Relaxed structures from a DFT study of interstitial O near the interface of SiO2 on Si3N4

They can include metastable forms and reference structures, such as a clean host or a free molecule. Learned potentials proposed many of the starting structures, and made any amorphous part.

A periodic cell (H11N81O76Si97, charge -1, net moment 1 μB), relaxed in r2SCAN:
265
Lattice="11.3 0 0 0 11.3 0 0.0291 0.0511 25.4063" pbc="T T T"
O 6.299 10.144 0.133
Si 6.869 8.623 0.236
N 1.793 6.47 0.336
Si 3.211 9.73 0.302
O 10.503 10.588 0.311
O 9.003 5.893 0.365
N 10.715 7.863 0.418
Si 9.627 2.251 0.673
O 4.99 5.928 0.782
N 4.186 8.366 0.808
O 11.08 2.946 0.922
N 1.67 9.268 0.867
Si 1.15 2.015 1.049
Si 6.121 4.805 1.075
N 3.772 11.147 1.081
N 8.299 3.099 1.272
Si 3.474 3.83 1.318
Si 5.504 10.914 1.276
Si 10.008 6.618 1.409
N 6.26 1.044 1.605
O 2.555 2.536 1.661
N 5.085 3.517 1.715
N 9.255 0.866 1.81
N 6.628 7.966 1.824
Si 10.616 11.126 1.876
N 11.205 5.508 1.995
Si 1.527 6.133 1.959
Si 7.77 1.599 2.062
N 0.671 0.883 2.209
N 2.714 4.961 2.33
N 7.108 5.287 2.421
Si 5.03 8.416 2.373
Si 1.304 9.193 2.569
Si 5.514 2.161 2.719
Si 8.036 3.897 2.786
N 10.978 9.768 2.843
N 5.204 10.057 2.794
N 9.15 7.111 2.899
H 10.266 9.053 2.947
Si 3.754 11.022 2.884
Si 7.394 6.928 2.955
N 1.48 7.543 3.066
N 7.074 2.552 3.396
Si 10.977 4.62 3.452
H 3.62 6.893 3.476
N 2.381 10.184 3.505
N 4.305 1.269 3.629
N 0.874 3.426 3.734
N 9.485 3.851 3.72
N 4.407 7.486 3.688
Si 0.701 1.694 3.83
Si 2.382 4.242 3.849
H 9.714 1.858 4.09
N 10.455 1.27 4.437
Si 9.658 6.725 4.546
N 11.163 6.003 4.634
N 6.825 7.377 4.582
N 2.418 5.669 4.727
Si 1.348 6.924 4.723
N 1.956 1.141 4.896
N 3.435 3.525 4.987
Si 3.522 1.862 5.112
N 8.442 5.555 5.12
Si 1.891 10.712 5.1
H 7.378 2.466 5.209
Si 5.242 7.211 5.169
Si 9.017 4.009 5.441
N 0.324 10.404 5.665
Si 10.275 0.303 5.781
Si 7.784 6.843 5.934
N 9.263 7.781 5.857
N 8.04 2.711 5.953
Si 3.306 4.989 5.965
N 4.865 5.667 6.031
N 1.862 7.706 6.2
N 3.078 10.146 6.231
H 10.888 4.934 6.325
N 8.91 10.68 6.28
H 5.55 10.684 6.409
N 10.2 4.243 6.601
N 5.072 8.282 6.557
N 4.171 1.539 6.686
Si 3.362 8.528 6.803
Si 9.294 9.086 6.914
Si 4.283 11.135 6.976
N 10.743 0.857 7.3
N 2.273 5.171 7.368
N 7 6.55 7.408
Si 0.361 10.643 7.378
Si 5.781 5.274 7.46
Si 7.458 2.486 7.554
N 6.054 3.545 7.659
Si 1.83 6.801 7.735
N 7.695 9.159 7.761
Si 7.977 10.9 7.767
N 6.788 0.872 7.923
Si 6.326 8.132 7.88
N 10.76 9.297 7.954
N 1.635 0.211 8.146
Si 4.667 2.551 8.105
Si 10.254 3.782 8.21
N 0.589 3.155 8.252
N 3.171 7.688 8.322
Si 0.531 1.494 8.414
N 8.924 2.712 8.49
Si 1.95 4.066 8.636
N 4.216 10.845 8.697
N 3.26 3.096 8.889
N 4.89 5.549 8.875
N 0.577 6.972 8.91
N 8.879 11.181 9.198
Si 5.657 0.371 9.255
Si 0.255 8.63 9.315
N 10.195 4.887 9.511
Si 4.272 7.017 9.486
N 5.616 8.134 9.485
Si 2.588 10.967 9.451
Si 9.398 1.482 9.602
H 5.221 4.961 9.632
N 5.087 1.863 9.725
N 1.692 9.552 9.874
N 11.08 1.289 9.969
H 9.355 4.847 10.07
Si 0.219 5.76 10.145
N 1.665 4.829 10.158
N 6.477 10.647 10.297
Si 3.553 2.313 10.439
N 2.406 1.002 10.672
Si 8.054 11.194 10.693
N 10.912 8.686 10.889
Si 5.889 9.133 10.866
N 8.424 1.603 10.989
H 8.746 7.136 11.036
N 3.774 6.511 11.063
Si 0.623 0.869 11.388
Si 2.834 5.052 11.398
Si 1.212 9.188 11.52
N 3.64 3.506 11.723
N 11.112 6.289 11.746
Si 9.942 7.586 11.758
O 7.096 8.761 11.926
N 4.521 9.171 11.915
N 8.71 10.789 12.248
Si 3.66 7.689 12.346
N 0.878 10.695 12.258
Si 9.078 1.209 12.508
N 2.088 8.206 12.527
N 10.771 1.64 12.596
O 2.093 5.362 12.81
O 5.621 4.747 12.921
Si 7.448 9.958 13.014
N 6.082 11.069 13.046
Si 0.607 5.883 13.249
Si 4.532 3.558 13.252
N 9.631 8.148 13.34
Si 4.592 10.234 13.308
O 3.213 11.069 13.539
O 5.398 2.245 13.573
O 10.758 4.8 13.568
H 10.312 8.849 13.621
O 8.034 1.655 13.699
N 4.639 7.051 13.751
Si 1.633 10.698 13.786
Si 5.996 5.986 13.899
O 7.443 6.779 13.891
Si 6.498 1.154 13.964
Si 0.139 1.918 14.121
O 1.326 3.004 14.164
Si 8.419 7.943 14.522
O 0.893 0.567 14.609
O 0.767 6.817 14.58
O 3.656 3.763 14.655
N 7.586 9.454 14.661
O 1.307 9.455 14.755
N 4.854 9.55 14.901
O 10.322 2.257 15.225
Si 4.494 7.923 15.227
O 6.197 5.179 15.312
Si 2.307 3.245 15.428
Si 1.476 7.998 15.41
O 6.381 0.541 15.484
Si 6.286 10.192 15.623
O 3.013 7.673 15.789
O 9.124 7.751 15.967
O 2.489 1.827 16.256
O 5.586 7.401 16.351
O 1.523 4.301 16.451
Si 6.311 5.981 16.703
Si 10.283 1.985 16.805
O 10.471 5.73 16.848
O 0.821 8.164 16.896
O 8.783 1.53 17.143
Si 9.295 6.765 17.231
O 6.183 9.95 17.24
O 0.112 0.929 17.253
O 7.8 6.113 17.346
Si 1.718 0.85 17.356
Si 0.218 4.633 17.405
O 1.994 10.53 17.478
O 10.617 3.319 17.632
O 5.463 5.117 17.74
Si 1.228 9.205 18.071
O 4.692 2.775 18.371
Si 7.995 1.776 18.519
O 7.291 3.239 18.563
Si 5.856 10.757 18.606
O 6.857 0.691 18.708
O 2.269 1.532 18.733
Si 5.814 3.896 18.717
O 9.671 7.482 18.659
O 11.112 9.679 18.725
O 4.398 0.144 18.756
O 0.633 5.116 18.886
Si 3.835 1.621 19.121
O 2.104 8.378 19.197
Si 9.996 8.823 19.526
O 9.068 1.491 19.692
O 8.582 9.568 19.766
O 6.05 9.827 19.929
O 5.757 4.597 20.172
O 3.851 6.543 20.205
Si 0.754 4.964 20.485
Si 2.519 7.453 20.473
O 3.933 2.089 20.669
O 1.847 3.791 20.717
Si 7.388 9.831 20.844
O 1.334 6.422 20.948
O 10.616 8.726 21.043
Si 4.854 5.59 21.072
Si 8.982 0.982 21.222
O 10.662 4.537 21.272
Si 3.143 3.224 21.499
O 7.682 11.314 21.487
O 10.255 0.056 21.593
O 2.9 8.438 21.72
O 8.964 2.398 22.019
O 4.003 4.524 21.961
O 5.806 6.513 21.977
O 7.282 8.701 22.005
Si 10.847 9.946 22.116
Si 10.045 3.543 22.44
O 1.127 10.251 22.353
O 2.667 2.448 22.812
Si 6.816 7.395 22.869
O 11.285 2.668 22.98
Si 2.195 9.193 22.951
O 8.102 6.487 23.279
O 10.133 9.459 23.482
Si 1.405 2.925 23.668
O 9.332 4.32 23.681
O 1.444 4.608 23.738
O 1.274 8.138 23.781
O 3.671 6.543 23.992
O 3.221 9.82 24.055
Si 8.335 5.356 24.431
N 6.109 7.784 24.384
Si 2.533 5.5 24.567
H 9.534 1.815 24.708
O 1.495 1.866 24.896
O 6.915 4.768 25.009
Si 4.697 7.169 25.123
Si 9.96 9.267 25.073
O 3.352 4.236 25.174
O 8.439 8.886 25.338
Si 1.071 7.988 25.374

A periodic cell (H11N81O76Si97, charge -1, net moment 1 μB), relaxed in r2SCAN:
265
Lattice="11.3 0 0 0 11.3 0 0.0291 0.0511 25.4063" pbc="T T T"
O 6.334 10.153 0.131
Si 6.897 8.63 0.241
N 1.825 6.482 0.337
Si 3.24 9.746 0.298
O 10.525 10.598 0.323
O 9.002 5.931 0.381
N 10.748 7.872 0.422
Si 9.66 2.262 0.689
O 5.006 5.946 0.811
N 4.214 8.383 0.813
O 11.116 2.952 0.928
N 1.7 9.281 0.864
Si 1.183 2.017 1.059
Si 6.137 4.823 1.105
N 3.809 11.162 1.074
N 8.337 3.114 1.294
Si 3.502 3.836 1.322
Si 5.542 10.93 1.273
Si 10.037 6.63 1.411
N 6.299 1.059 1.608
O 2.588 2.541 1.668
N 5.111 3.529 1.734
N 9.291 0.879 1.835
N 6.659 7.977 1.83
Si 10.646 11.134 1.888
N 11.233 5.516 1.992
Si 1.555 6.144 1.958
Si 7.806 1.612 2.079
N 0.702 0.89 2.221
N 2.738 4.969 2.328
N 7.135 5.297 2.444
Si 5.062 8.432 2.376
Si 1.336 9.202 2.566
Si 5.55 2.171 2.725
Si 8.069 3.908 2.808
N 11.012 9.774 2.85
N 5.24 10.074 2.79
N 9.186 7.121 2.902
Si 3.788 11.035 2.873
Si 7.43 6.942 2.959
H 10.301 9.057 2.952
N 1.514 7.553 3.066
N 7.106 2.562 3.415
Si 11.017 4.623 3.449
H 3.663 6.908 3.491
N 2.417 10.197 3.493
N 4.339 1.276 3.621
N 0.915 3.433 3.74
N 9.529 3.854 3.732
N 4.447 7.506 3.699
Si 0.742 1.702 3.84
Si 2.42 4.253 3.85
H 9.755 1.86 4.119
N 10.503 1.282 4.467
Si 9.7 6.724 4.539
N 11.207 6.004 4.632
N 6.875 7.392 4.587
N 2.468 5.683 4.724
Si 1.389 6.931 4.722
N 2.002 1.149 4.899
N 3.478 3.535 4.983
Si 3.567 1.872 5.1
N 8.482 5.553 5.12
Si 1.942 10.72 5.092
H 7.468 2.447 5.238
Si 5.294 7.223 5.171
Si 9.082 4.018 5.461
N 0.38 10.407 5.663
Si 10.332 0.307 5.806
N 9.314 7.779 5.849
Si 7.834 6.848 5.931
N 8.142 2.693 5.971
Si 3.36 5 5.957
N 4.923 5.672 6.021
N 1.9 7.711 6.206
N 3.147 10.142 6.199
H 5.655 10.708 6.256
N 8.978 10.672 6.305
H 10.907 5.001 6.375
N 10.236 4.291 6.646
N 5.127 8.289 6.567
N 4.257 1.534 6.652
Si 3.41 8.528 6.795
Si 9.352 9.073 6.91
Si 4.404 11.119 6.884
N 10.795 0.828 7.34
N 2.323 5.17 7.356
Si 5.857 5.267 7.436
N 7.058 6.559 7.406
Si 0.42 10.626 7.374
Si 7.562 2.468 7.575
N 6.149 3.541 7.632
Si 1.87 6.792 7.736
N 7.769 9.152 7.789
Si 8.091 10.887 7.821
N 6.893 0.845 7.913
Si 6.389 8.14 7.886
N 10.822 9.272 7.937
N 1.698 0.185 8.131
Si 4.747 2.556 8.056
N 0.66 3.127 8.235
Si 10.326 3.764 8.234
N 3.218 7.68 8.313
Si 0.585 1.467 8.455
N 9.03 2.665 8.519
Si 2.009 4.053 8.614
N 4.338 10.795 8.598
N 4.961 5.54 8.847
N 3.345 3.107 8.859
N 0.613 6.946 8.918
Si 5.739 0.359 9.202
Si 0.292 8.602 9.297
N 8.966 11.148 9.283
Si 4.339 7.006 9.447
Si 2.723 10.897 9.353
N 5.66 8.139 9.49
N 5.192 1.862 9.65
N 10.243 4.861 9.552
H 5.303 4.965 9.609
Si 9.496 1.463 9.697
N 1.763 9.52 9.852
N 11.199 1.299 10.059
N 1.725 4.835 10.126
H 9.484 4.661 10.191
Si 0.259 5.739 10.181
N 6.49 10.65 10.31
Si 3.684 2.295 10.382
N 2.663 0.891 10.549
Si 8.059 11.212 10.737
N 8.336 1.632 10.943
N 10.926 8.709 10.869
Si 5.874 9.151 10.871
N 3.867 6.482 11.022
H 8.797 7.099 10.98
Si 1.062 0.958 11.33
Si 2.918 5.011 11.326
Si 1.189 9.254 11.459
N 3.679 3.483 11.675
Si 9.967 7.573 11.733
N 11.152 6.269 11.802
N 4.447 9.15 11.909
O 7.046 8.804 11.973
N 0.952 10.74 12.213
Si 3.74 7.616 12.311
N 2.024 8.023 12.408
N 8.578 10.941 12.375
O 1.119 2.076 12.459
Si 8.7 1.422 12.591
O 2.21 5.422 12.744
N 10.063 2.324 12.909
Si 1.122 6.616 12.918
O 5.564 4.645 13.019
Si 7.35 10.015 13.067
N 5.947 11.062 13.073
Si 4.365 3.544 13.312
N 9.56 8.203 13.279
Si 4.504 10.202 13.336
H 10.145 9.001 13.515
O 3.178 11.084 13.573
O 7.582 1.855 13.689
O 4.982 2.127 13.718
N 4.621 7.008 13.753
Si 1.576 10.846 13.795
Si 0.127 2.126 13.918
Si 5.98 5.921 13.932
O 7.413 6.744 13.87
Si 6.188 1.144 14.042
O 0.807 0.716 14.535
O 0.931 3.424 14.514
O 0.747 6.907 14.481
Si 8.364 7.95 14.486
O 3.462 3.878 14.657
N 7.493 9.438 14.687
O 1.307 9.5 14.657
N 4.771 9.5 14.916
O 10.241 2.116 15.176
Si 4.434 7.878 15.237
O 6.201 5.169 15.363
Si 1.415 8.079 15.409
O 6.209 0.491 15.542
Si 2.146 3.429 15.545
Si 6.19 10.144 15.672
O 2.934 7.657 15.757
O 9.095 7.751 15.916
O 2.361 1.947 16.266
O 5.516 7.378 16.366
Si 10.248 1.988 16.739
O 1.624 4.493 16.71
Si 6.291 5.989 16.745
O 10.461 5.797 16.852
O 0.758 8.269 16.873
O 8.753 1.563 17.171
Si 9.274 6.819 17.223
O 0.052 0.941 17.305
O 6.106 9.908 17.289
Si 1.653 0.923 17.361
O 7.777 6.173 17.372
O 10.623 3.349 17.529
Si 0.182 4.697 17.47
O 1.973 10.591 17.457
O 5.455 5.129 17.786
Si 1.207 9.28 18.074
O 4.684 2.775 18.365
Si 7.98 1.782 18.546
O 7.27 3.243 18.618
O 9.647 7.567 18.632
Si 5.826 10.761 18.645
O 6.847 0.679 18.71
O 2.248 1.56 18.742
O 4.375 0.155 18.804
Si 5.793 3.894 18.75
O 11.104 9.746 18.751
O 0.424 5.17 18.99
Si 3.81 1.641 19.127
O 2.079 8.403 19.173
Si 9.983 8.881 19.533
O 9.039 1.505 19.733
O 8.569 9.619 19.79
O 6.033 9.841 19.976
O 5.715 4.596 20.204
O 3.838 6.578 20.2
Si 2.505 7.49 20.464
Si 0.7 5.013 20.556
O 3.909 2.145 20.664
O 1.802 3.835 20.727
Si 7.38 9.853 20.878
O 1.331 6.466 20.975
O 10.61 8.757 21.046
Si 4.825 5.619 21.082
Si 8.965 0.999 21.26
O 10.641 4.588 21.389
Si 3.107 3.267 21.497
O 7.667 11.33 21.537
O 10.245 0.078 21.625
O 2.902 8.486 21.699
O 3.951 4.574 21.974
O 5.794 6.535 21.979
O 7.3 8.703 22.023
O 8.955 2.412 22.066
Si 10.85 9.968 22.128
O 1.129 10.277 22.366
Si 10.036 3.546 22.509
O 2.654 2.464 22.802
Si 6.824 7.393 22.874
Si 2.207 9.22 22.948
O 11.279 2.664 23.027
O 8.099 6.463 23.277
O 10.151 9.463 23.494
Si 1.41 2.927 23.687
O 9.334 4.302 23.765
O 1.455 4.61 23.766
O 1.302 8.151 23.779
O 3.699 6.55 24.002
O 3.243 9.838 24.05
N 6.133 7.785 24.396
Si 8.334 5.365 24.461
Si 2.561 5.504 24.572
H 9.556 1.806 24.734
O 1.531 1.861 24.907
O 6.919 4.777 25.039
Si 4.72 7.177 25.137
Si 9.986 9.276 25.084
O 3.387 4.242 25.177
Si 1.102 7.999 25.371
O 8.469 8.888 25.352

A periodic cell (H11N81O76Si97), relaxed in r2SCAN:
265
Lattice="11.3 0 0 0 11.3 0 0.0291 0.0511 25.4063" pbc="T T T"
O 6.296 10.147 0.136
Si 6.866 8.627 0.242
N 1.787 6.466 0.336
Si 3.205 9.734 0.303
O 10.502 10.589 0.316
O 8.969 5.916 0.378
N 10.713 7.861 0.418
Si 9.62 2.248 0.677
O 4.976 5.934 0.802
N 4.179 8.371 0.809
O 11.079 2.933 0.919
N 1.665 9.265 0.867
Si 1.15 2.004 1.055
Si 6.104 4.808 1.092
N 3.767 11.15 1.085
N 8.298 3.099 1.287
Si 3.466 3.826 1.325
Si 5.501 10.916 1.279
Si 10 6.619 1.405
N 6.256 1.046 1.614
O 2.548 2.534 1.677
N 5.075 3.518 1.734
N 9.251 0.863 1.82
N 6.622 7.968 1.827
Si 10.61 11.123 1.879
N 11.192 5.501 1.99
Si 1.515 6.128 1.956
Si 7.767 1.598 2.071
N 0.669 0.874 2.215
N 2.703 4.96 2.335
N 7.099 5.285 2.434
Si 5.023 8.417 2.369
Si 1.294 9.186 2.565
Si 5.509 2.159 2.727
Si 8.029 3.895 2.798
N 10.971 9.763 2.846
N 5.199 10.056 2.797
Si 7.389 6.928 2.95
N 9.145 7.113 2.896
H 10.258 9.047 2.942
Si 3.749 11.017 2.88
N 1.466 7.537 3.069
N 7.069 2.549 3.411
Si 10.973 4.607 3.445
H 3.619 6.879 3.458
N 2.376 10.176 3.501
N 4.298 1.262 3.634
N 0.87 3.418 3.739
N 9.486 3.836 3.731
N 4.396 7.481 3.682
Si 0.7 1.687 3.825
Si 2.374 4.237 3.849
H 9.714 1.856 4.077
N 10.452 1.269 4.432
Si 9.652 6.711 4.528
N 11.155 5.986 4.634
N 6.819 7.379 4.58
N 2.41 5.662 4.735
Si 1.336 6.912 4.72
N 1.947 1.13 4.904
N 3.425 3.515 4.992
Si 3.513 1.853 5.106
N 8.428 5.542 5.099
Si 1.886 10.7 5.086
H 7.409 2.451 5.2
Si 5.235 7.198 5.152
Si 9.024 4.011 5.451
N 0.318 10.384 5.652
Si 10.27 0.284 5.754
N 9.264 7.758 5.848
Si 7.78 6.829 5.917
N 8.06 2.698 5.957
Si 3.304 4.977 5.961
N 4.865 5.651 6.015
N 1.842 7.689 6.213
N 3.069 10.126 6.224
N 8.908 10.659 6.255
H 10.841 5.002 6.364
H 5.555 10.669 6.379
N 5.056 8.261 6.553
N 4.166 1.52 6.685
N 10.16 4.309 6.655
Si 3.347 8.508 6.795
Si 9.287 9.064 6.889
Si 4.286 11.114 6.945
N 10.729 0.839 7.281
N 2.281 5.157 7.377
Si 5.788 5.252 7.43
N 7.001 6.532 7.394
Si 0.35 10.623 7.359
Si 7.463 2.476 7.545
N 6.055 3.523 7.65
Si 1.819 6.778 7.74
N 7.688 9.143 7.739
Si 7.973 10.878 7.73
Si 6.324 8.111 7.846
N 6.794 0.854 7.913
N 10.755 9.273 7.941
N 1.626 0.193 8.125
Si 4.665 2.532 8.092
Si 10.245 3.799 8.244
N 0.583 3.157 8.25
N 3.158 7.675 8.327
Si 0.528 1.492 8.363
N 8.926 2.706 8.498
Si 1.953 4.055 8.639
N 4.22 10.817 8.674
N 4.893 5.518 8.846
N 3.26 3.075 8.895
N 0.57 6.93 8.938
Si 5.659 0.348 9.23
N 8.887 11.146 9.165
Si 0.229 8.588 9.292
Si 4.287 6.989 9.443
Si 2.6 10.941 9.404
N 5.618 8.108 9.455
Si 9.397 1.45 9.571
N 10.198 4.863 9.594
H 5.26 4.955 9.605
N 5.088 1.833 9.716
N 11.088 1.274 9.93
N 1.686 9.536 9.862
H 9.442 4.662 10.235
N 1.695 4.816 10.175
Si 0.233 5.726 10.215
N 6.471 10.61 10.272
Si 3.561 2.28 10.43
N 2.414 0.959 10.645
Si 8.05 11.145 10.644
Si 5.885 9.097 10.826
N 10.891 8.678 10.88
N 8.398 1.559 10.95
N 3.844 6.47 11.038
H 8.79 7.024 11.021
Si 0.672 0.8 11.287
Si 2.896 5.007 11.378
Si 1.162 9.202 11.465
N 3.626 3.453 11.744
N 11.167 6.262 11.846
Si 9.956 7.531 11.754
O 7.066 8.715 11.913
N 4.497 9.132 11.888
N 8.707 10.734 12.21
Si 3.764 7.622 12.316
N 0.896 10.671 12.256
N 2.045 8.038 12.42
Si 8.987 1.134 12.472
N 10.738 1.474 12.518
O 10.913 2.987 12.63
O 2.21 5.431 12.808
O 5.579 4.71 12.969
Si 1.138 6.645 12.955
Si 7.453 9.906 12.996
N 6.114 11.045 13.006
Si 4.485 3.518 13.298
N 9.583 8.167 13.296
Si 4.647 10.212 13.272
O 3.314 11.095 13.398
H 10.18 8.959 13.517
O 7.993 1.656 13.649
O 5.349 2.202 13.603
Si 1.735 10.922 13.719
N 4.643 7.04 13.762
Si 6.474 1.129 13.948
Si 5.993 5.945 13.935
O 7.444 6.738 13.911
Si 0.164 2.257 14.043
O 1.295 1.069 14.222
O 0.786 7.043 14.5
Si 8.416 7.927 14.522
O 1.012 3.494 14.659
O 3.585 3.737 14.67
N 7.58 9.432 14.652
O 1.414 9.694 14.726
N 4.869 9.554 14.87
O 10.269 1.975 15.1
Si 4.502 7.941 15.233
O 6.182 5.161 15.354
Si 1.479 8.215 15.416
O 6.396 0.523 15.465
Si 2.289 3.42 15.637
Si 6.293 10.185 15.629
O 2.995 7.782 15.759
O 9.165 7.763 15.94
O 5.59 7.404 16.341
O 2.444 1.94 16.363
Si 10.314 1.967 16.702
Si 6.338 5.995 16.729
O 1.801 4.532 16.774
O 10.57 5.815 16.845
O 0.79 8.346 16.863
O 8.813 1.636 17.15
O 0.117 0.904 17.222
Si 9.348 6.8 17.226
O 6.148 9.955 17.238
O 7.851 6.132 17.311
Si 1.714 0.918 17.444
O 10.778 3.35 17.355
Si 0.306 4.719 17.453
O 2.029 10.599 17.553
O 5.503 5.171 17.798
Si 1.226 9.288 18.122
O 4.684 2.824 18.381
Si 8.019 1.813 18.531
O 7.289 3.262 18.608
O 9.693 7.537 18.643
Si 5.862 10.791 18.608
O 6.901 0.694 18.65
O 4.419 0.206 18.77
O 2.26 1.573 18.827
Si 5.815 3.925 18.762
O 11.111 9.747 18.773
O 0.44 5.106 19.001
Si 3.844 1.672 19.16
O 2.075 8.373 19.191
Si 9.995 8.861 19.548
O 9.078 1.516 19.709
O 8.572 9.583 19.777
O 6.047 9.857 19.928
O 5.737 4.607 20.219
O 3.828 6.553 20.211
Si 2.502 7.466 20.488
Si 0.713 4.982 20.575
O 3.964 2.15 20.698
O 1.83 3.821 20.746
Si 7.379 9.848 20.857
O 1.32 6.446 20.982
Si 4.829 5.614 21.1
O 10.612 8.737 21.059
Si 8.974 0.997 21.239
O 10.644 4.564 21.386
Si 3.131 3.257 21.528
O 7.668 11.336 21.487
O 10.242 0.065 21.605
O 2.892 8.47 21.713
O 8.947 2.404 22.048
O 3.974 4.563 22.001
O 5.783 6.551 21.981
O 7.278 8.715 22.015
Si 10.84 9.959 22.133
O 1.118 10.27 22.367
Si 10.025 3.534 22.51
O 2.652 2.445 22.815
Si 6.811 7.405 22.877
O 11.265 2.647 23.029
Si 2.189 9.21 22.957
O 8.083 6.47 23.278
O 10.124 9.461 23.491
Si 1.398 2.912 23.687
O 9.308 4.297 23.751
O 1.438 4.597 23.75
O 1.274 8.143 23.778
O 3.668 6.543 24
O 3.219 9.831 24.058
N 6.107 7.785 24.395
Si 8.306 5.358 24.452
Si 2.531 5.494 24.571
H 9.514 1.799 24.72
O 1.512 1.848 24.908
O 6.889 4.767 25.026
Si 4.693 7.169 25.13
Si 9.956 9.269 25.08
O 3.351 4.232 25.182
Si 1.069 7.986 25.37
O 8.437 8.889 25.351
